Relaxed structures: CdGa4Sb4Se

In CdGa4Sb4Se, every Se atom was replaced by S or Te. Each began in the structure of CdGa4Sb4Se, and the atoms and the lattice relaxed within its symmetry.

CdGa4Sb4Se (R3m), relaxed in MS0 (VASP):
{"group": "R3m", "cell": {"a": 4.341, "c": 53.042}, "sites": [["Cd", "3a", 0, 0, 0.9995], ["Ga", "3a", 0, 0, 0.1986], ["Ga", "3a", 0, 0, 0.3988], ["Ga", "3a", 0, 0, 0.5979], ["Ga", "3a", 0, 0, 0.7983], ["Sb", "3a", 0, 0, 0.1482], ["Sb", "3a", 0, 0, 0.548], ["Sb", "3a", 0, 0, 0.7481], ["Sb", "3a", 0, 0, 0.9476], ["Se", "3a", 0, 0, 0.3524]]}

CdGa4Sb4S (R3m), relaxed in r2SCAN (our DFT code):
{"group": "R3m", "cell": {"a": 4.311, "c": 52.572}, "sites": [["Cd", "3a", 0, 0, 0.998], ["Ga", "3a", 0, 0, 0.2027], ["Ga", "3a", 0, 0, 0.4011], ["Ga", "3a", 0, 0, 0.6033], ["Ga", "3a", 0, 0, 0.8018], ["S", "3a", 0, 0, 0.6474], ["Sb", "3a", 0, 0, 0.0508], ["Sb", "3a", 0, 0, 0.2533], ["Sb", "3a", 0, 0, 0.4517], ["Sb", "3a", 0, 0, 0.8525]]}

CdGa4Sb4S (R3m), relaxed in MS0 (VASP):
{"group": "R3m", "cell": {"a": 4.314, "c": 52.383}, "sites": [["Cd", "3a", 0, 0, 0.9982], ["Ga", "3a", 0, 0, 0.202], ["Ga", "3a", 0, 0, 0.4012], ["Ga", "3a", 0, 0, 0.6031], ["Ga", "3a", 0, 0, 0.8024], ["S", "3a", 0, 0, 0.6473], ["Sb", "3a", 0, 0, 0.0509], ["Sb", "3a", 0, 0, 0.2528], ["Sb", "3a", 0, 0, 0.452], ["Sb", "3a", 0, 0, 0.8525]]}

CdGa4Sb4Te (R3m), relaxed in PBEsol (our DFT code):
{"group": "R3m", "cell": {"a": 4.36, "c": 53.929}, "sites": [["Cd", "3a", 0, 0, 0.9968], ["Ga", "3a", 0, 0, 0.1981], ["Ga", "3a", 0, 0, 0.4015], ["Ga", "3a", 0, 0, 0.5966], ["Ga", "3a", 0, 0, 0.7996], ["Sb", "3a", 0, 0, 0.1489], ["Sb", "3a", 0, 0, 0.5473], ["Sb", "3a", 0, 0, 0.7504], ["Sb", "3a", 0, 0, 0.9458], ["Te", "3a", 0, 0, 0.3525]]}

CdGa4Sb4Te (R3m), held on the lattice of CdGa4Sb4Se, relaxed in r2SCAN (our DFT code):
{"group": "R3m", "cell": {"a": 4.335, "c": 53.205}, "sites": [["Cd", "3a", 0, 0, 0.0034], ["Ga", "3a", 0, 0, 0.2002], ["Ga", "3a", 0, 0, 0.4036], ["Ga", "3a", 0, 0, 0.5982], ["Ga", "3a", 0, 0, 0.8018], ["Sb", "3a", 0, 0, 0.0546], ["Sb", "3a", 0, 0, 0.2495], ["Sb", "3a", 0, 0, 0.4529], ["Sb", "3a", 0, 0, 0.8512], ["Te", "3a", 0, 0, 0.6472]]}

CdGa4Sb4Te (R3m), held on the lattice of CdGa4Sb4Se, relaxed in PBEsol (our DFT code):
{"group": "R3m", "cell": {"a": 4.318, "c": 52.907}, "sites": [["Cd", "3a", 0, 0, 0.0032], ["Ga", "3a", 0, 0, 0.2002], ["Ga", "3a", 0, 0, 0.4033], ["Ga", "3a", 0, 0, 0.5984], ["Ga", "3a", 0, 0, 0.8017], ["Sb", "3a", 0, 0, 0.0544], ["Sb", "3a", 0, 0, 0.2497], ["Sb", "3a", 0, 0, 0.4528], ["Sb", "3a", 0, 0, 0.8512], ["Te", "3a", 0, 0, 0.6476]]}

CdGa4Sb4Te (R3m), held on the lattice of CdGa4Sb4Se, relaxed in MS0 (VASP):
{"group": "R3m", "cell": {"a": 4.341, "c": 53.047}, "sites": [["Cd", "3a", 0, 0, 0.9966], ["Ga", "3a", 0, 0, 0.1987], ["Ga", "3a", 0, 0, 0.4017], ["Ga", "3a", 0, 0, 0.5964], ["Ga", "3a", 0, 0, 0.7998], ["Sb", "3a", 0, 0, 0.149], ["Sb", "3a", 0, 0, 0.5472], ["Sb", "3a", 0, 0, 0.7503], ["Sb", "3a", 0, 0, 0.9455], ["Te", "3a", 0, 0, 0.3524]]}
